Relaxed surfaces of BiMg2PO6 (Cmcm)

Miller indices refer to the conventional cell with roughly a = 7.8 Å, b = 11.9 Å, c = 5.3 Å. A slab's termination, or an adsorbate's site, needn't be the most stable one. Unless it was free, the lattice is the bulk crystal's, which may come from another functional.

A (221) slab (8 Bi, 16 Mg, 48 O and 8 P atoms), relaxed in r2SCAN:
80
Lattice="7.1313 0 0 2.8635 12.424 0 0 0 26.1974" pbc="T T F"
O 0.522 2.194 7.718
O 1.986 6.121 8.111
O 9.25 12.393 8.166
O 6.852 9.266 8.342
O 3.39 2.716 8.56
Mg 7.802 7.577 8.612
P 7.111 1.194 8.718
O 4.581 10.292 8.681
Mg 2.673 10.603 8.8
Bi 1.816 4.024 8.957
Bi 3.771 6.961 8.996
Mg 3.028 0.907 9.192
O 2.27 8.588 9.229
P 5.968 10.092 9.282
O 1.153 0.659 9.609
O 6.609 11.511 9.566
O 6.167 1.969 9.725
Mg 4.825 3.413 9.738
O 6.738 6.54 9.904
O 3.612 4.96 9.958
O 5.884 9.396 10.652
O 9.322 10.803 10.718
O 6.245 4.356 11.006
O 3.799 1.432 11.097
P 6.897 5.752 11.212
O 3.601 7.318 11.158
Mg 7.8 12.072 11.184
Bi 9.073 8.761 11.442
O 1.667 2.678 11.54
Mg 6.856 2.49 11.617
O 8.365 5.58 11.6
Mg 3.188 5.456 11.883
Bi 3.877 11.667 11.855
O 6.463 0.608 12.146
Mg 5.12 8.318 12.067
P 2.99 2.232 12.164
O 6.197 6.539 12.358
O 3.771 3.532 12.501
O 3.565 9.539 12.633
O 7.212 11.059 12.803
O 2.783 1.365 13.394
O 6.43 2.885 13.564
O 6.224 8.892 13.696
O 3.798 5.885 13.839
P 7.005 10.192 14.033
Mg 4.875 4.106 14.131
O 3.532 11.816 14.051
Bi 6.118 0.757 14.342
Mg 6.807 6.968 14.315
O 1.63 6.844 14.598
Mg 3.139 9.934 14.581
O 8.328 9.746 14.657
Bi 0.922 3.663 14.755
Mg 2.195 0.352 15.013
O 6.394 5.106 15.04
P 3.097 6.672 14.985
O 6.195 10.992 15.101
O 3.75 8.069 15.192
O 0.673 1.621 15.479
O 4.111 3.028 15.545
O 6.383 7.464 16.24
O 3.256 5.884 16.294
Mg 5.17 9.011 16.46
O 3.828 10.456 16.472
O 3.386 0.913 16.632
O 8.842 11.765 16.588
P 4.027 2.332 16.916
O 7.725 3.836 16.969
Mg 6.967 11.517 17.005
Bi 6.224 5.463 17.201
Bi 8.179 8.4 17.241
Mg 7.322 1.821 17.397
O 5.414 2.132 17.516
P 2.883 11.23 17.479
Mg 2.193 4.847 17.586
O 6.605 9.708 17.638
O 3.143 3.158 17.855
O 0.745 0.031 18.032
O 8.009 6.303 18.087
O 9.473 10.23 18.479

A (130) slab (6 Bi, 12 Mg, 36 O and 6 P atoms), relaxed in r2SCAN:
60
Lattice="5.2844 0 0 0 13.1376 0 0 0 24.8797" pbc="T T F"
O 3.963 10.665 7.482
Bi 3.963 0.257 7.85
O 3.963 8.14 7.94
Mg 3.963 6.307 8.044
O 2.681 1.94 8.364
O 5.246 1.94 8.364
O 0.03 4.956 8.407
O 2.612 4.956 8.407
P 3.963 9.572 8.507
Mg 3.963 3.344 8.874
P 1.321 5.278 9.221
Mg 1.321 11.194 9.296
O 2.689 9.694 9.421
O 5.238 9.694 9.421
O 0.01 12.653 9.438
O 2.632 12.653 9.438
O 1.321 6.784 9.478
Bi 1.321 1.323 9.84
Mg 1.321 8.519 10.332
O 1.321 4.483 10.511
O 3.963 3.397 10.873
Mg 3.963 12.347 10.937
Bi 3.963 6.403 11.445
O 3.963 0.995 11.715
O 2.644 8.153 11.874
O 5.282 8.153 11.874
O 0.051 11.124 11.94
O 2.591 11.124 11.94
P 3.963 2.465 12.086
Mg 3.963 9.641 12.391
Mg 1.321 4.259 12.489
P 1.321 11.435 12.794
O 2.693 2.776 12.94
O 5.234 2.776 12.94
O 0.002 5.747 13.005
O 2.64 5.747 13.005
O 1.321 12.905 13.164
Bi 1.321 7.497 13.435
Mg 1.321 1.553 13.943
O 1.321 10.502 14.006
O 3.963 9.417 14.369
Mg 3.963 5.381 14.548
Bi 3.963 12.577 15.039
O 2.652 1.247 15.442
O 5.275 1.247 15.442
O 3.963 7.116 15.402
O 0.046 4.206 15.458
O 2.596 4.206 15.458
Mg 3.963 2.706 15.583
P 3.963 8.622 15.659
Mg 1.321 10.556 16.006
P 1.321 4.328 16.373
O 2.673 8.944 16.473
O 5.254 8.944 16.473
O 0.039 11.959 16.516
O 2.603 11.959 16.516
Mg 1.321 7.593 16.836
O 1.321 5.76 16.94
Bi 1.321 0.505 17.029
O 1.321 3.234 17.398

A (201) slab (8 Bi, 16 Mg, 48 O and 8 P atoms), relaxed in r2SCAN with the first 32 atoms held:
80
Lattice="8.8759 0 0 0.8455 8.8355 0 0 0 27.4805" pbc="T T F"
P 0.911 4.023 11.386
Bi 6.583 7.547 11.386
Mg 8.361 1.085 11.729
O 8.735 7.939 11.677
O 3.378 6.796 11.938
O 0.747 2.673 12.146
O 2.682 0.443 12.196
O 0.896 5.156 12.404
Mg 3.944 2.031 12.613
O 4.415 4.013 12.666
Bi 6.567 4.405 12.956
P 3.363 7.93 12.956
O 7.162 6.51 13.246
Mg 9.179 6.789 13.298
O 5.513 1.286 13.507
O 2.005 7.894 13.715
O 8 1.198 13.765
O 4.491 7.807 13.974
Mg 0.825 2.303 14.182
O 2.842 2.583 14.235
P 6.641 1.163 14.525
Bi 3.437 4.688 14.525
O 5.589 5.08 14.815
Mg 6.06 7.061 14.868
O 9.108 3.936 15.076
O 9.257 6.419 15.334
O 7.322 8.649 15.285
O 6.626 2.297 15.543
O 1.269 1.153 15.804
Mg 1.644 8.007 15.751
Bi 3.421 1.545 16.094
P 9.093 5.07 16.094
O 5.334 6.915 7.506
O 2.806 7.41 7.951
O 8.978 8.487 8.025
Mg 6.928 7.983 8.061
Bi 0.232 1.587 8.355
O 2.294 1.937 8.489
P 4.14 6.904 8.474
O 5.676 0.907 8.702
Mg 3.378 3.482 9.022
O 5.667 3.376 9.08
O 3.919 5.444 9.055
O 7.529 6.733 9.459
Mg 6.955 4.835 9.613
Bi 0.85 7.284 9.643
O 4.552 7.809 9.679
P 5.678 1.98 9.759
O 0.678 0.56 10.124
Mg 2.738 0.646 10.068
O 8.694 4.134 10.302
O 4.303 1.941 10.532
O 6.837 1.873 10.74
O 2.3 4.032 10.677
Mg 3.95 5.221 11.1
O 5.958 5.447 11.161
O 4.046 3.645 16.32
Mg 6.054 3.871 16.38
O 3.167 7.219 16.74
O 7.704 5.061 16.803
O 5.701 7.151 16.948
O 1.31 4.959 17.179
Mg 7.266 8.447 17.413
O 9.326 8.533 17.356
P 4.326 7.113 17.721
O 5.452 1.284 17.801
Bi 0.278 1.809 17.838
Mg 3.049 4.257 17.867
O 2.475 2.36 18.022
O 6.085 3.648 18.426
O 4.337 5.716 18.401
Mg 6.626 5.611 18.458
O 4.328 8.185 18.778
P 5.865 2.188 19.007
O 7.71 7.155 18.991
Bi 0.896 7.505 19.126
Mg 3.076 1.11 19.419
O 1.026 0.605 19.456
O 7.198 1.683 19.53
O 4.67 2.178 19.975

A (110) slab (4 Bi, 8 Mg, 24 O and 4 P atoms), relaxed in r2SCAN with the first 16 atoms held:
40
Lattice="5.2844 0 0 0 7.1313 0 0 0 26.2277" pbc="T T F"
O 0 3.537 10.967
O 2.642 3.537 10.967
Mg 1.321 2.005 11.209
P 3.963 0.155 11.821
O 2.684 0.898 12.306
O 5.242 0.898 12.306
O 3.963 5.883 12.415
Mg 3.963 3.93 12.467
Mg 1.321 0.338 13.761
O 1.321 5.516 13.812
O 0.042 3.369 13.921
O 2.6 3.369 13.921
P 1.321 4.113 14.407
Mg 3.963 2.262 15.019
O 0 0.731 15.261
O 2.642 0.731 15.261
O 1.321 2.53 6.962
Mg 1.321 4.358 7.396
O 0.075 0.387 7.496
O 2.567 0.387 7.496
P 1.321 1.206 7.786
Mg 3.963 6.536 8.42
O 2.678 4.867 8.652
O 5.248 4.867 8.652
O 1.321 1.65 9.287
Bi 3.963 3.123 9.25
O 3.963 0.122 10.293
Bi 1.321 5.186 10.402
Bi 3.963 6.213 15.825
O 1.321 4.146 15.935
O 3.963 2.618 16.941
Bi 1.321 1.144 16.977
O 0.036 6.533 17.576
O 2.606 6.533 17.576
Mg 1.321 4.863 17.808
P 3.963 3.062 18.442
O 2.717 3.881 18.732
O 5.209 3.881 18.732
Mg 3.963 7.042 18.832
O 3.963 1.738 19.265
